Relaxed crystal structures

TaFe2C (I4/mmm), relaxed in r2SCAN:
{"group": "I4/mmm", "cell": {"a": 3.083, "c": 10.005}, "sites": [["Ta", "2a", 0, 0, 0], ["C", "2b", 0, 0, 0.5], ["Fe", "4e", 0, 0, 0.305]]}
